Relaxed surfaces of MnIr2 (Cmcm)

Miller indices refer to the conventional cell with roughly a = 8.2 Å, b = 4.7 Å, c = 4.3 Å. A slab's termination, or an adsorbate's site, needn't be the most stable one. Unless it was free, the lattice is the bulk crystal's, which may come from another functional.

A (010) slab (40 Ir and 20 Mn atoms), relaxed in r2SCAN:
60
Lattice="4.3428 0 0 0 16.3176 0 0 0 24.4944" pbc="T T F"
Mn 3.257 0.004 7.133
Mn 3.257 8.163 7.133
Ir 3.257 2.789 7.321
Ir 3.257 5.392 7.328
Ir 3.257 10.948 7.321
Ir 3.257 13.551 7.328
Ir 1.086 1.351 7.908
Mn 1.086 4.107 7.882
Ir 1.086 6.794 7.887
Ir 1.086 9.51 7.908
Mn 1.086 12.266 7.882
Ir 1.086 14.953 7.887
Ir 3.257 1.325 9.513
Ir 3.257 6.851 9.544
Ir 3.257 9.484 9.513
Ir 3.257 15.01 9.544
Mn 3.257 4.087 9.574
Mn 3.257 12.246 9.574
Mn 1.086 0.016 10.265
Ir 1.086 2.709 10.295
Ir 1.086 5.455 10.273
Mn 1.086 8.174 10.265
Ir 1.086 10.867 10.295
Ir 1.086 13.614 10.273
Ir 3.257 2.721 11.841
Ir 3.257 5.423 11.825
Ir 3.257 10.879 11.841
Ir 3.257 13.582 11.825
Mn 3.257 8.146 11.924
Mn 3.257 16.304 11.924
Mn 1.086 4.074 12.57
Mn 1.086 12.233 12.57
Ir 1.086 1.34 12.654
Ir 1.086 6.797 12.67
Ir 1.086 9.499 12.654
Ir 1.086 14.956 12.67
Ir 3.257 1.352 14.2
Mn 3.257 4.046 14.23
Ir 3.257 6.765 14.222
Ir 3.257 9.511 14.2
Mn 3.257 12.204 14.23
Ir 3.257 14.924 14.222
Mn 1.086 8.133 14.92
Mn 1.086 16.292 14.92
Ir 1.086 2.736 14.982
Ir 1.086 5.368 14.95
Ir 1.086 10.895 14.982
Ir 1.086 13.527 14.95
Ir 3.257 2.71 16.586
Ir 3.257 5.426 16.607
Mn 3.257 8.112 16.612
Ir 3.257 10.868 16.586
Ir 3.257 13.585 16.607
Mn 3.257 16.271 16.612
Ir 1.086 1.272 17.174
Ir 1.086 6.828 17.167
Ir 1.086 9.431 17.174
Ir 1.086 14.987 17.167
Mn 1.086 4.057 17.362
Mn 1.086 12.216 17.362
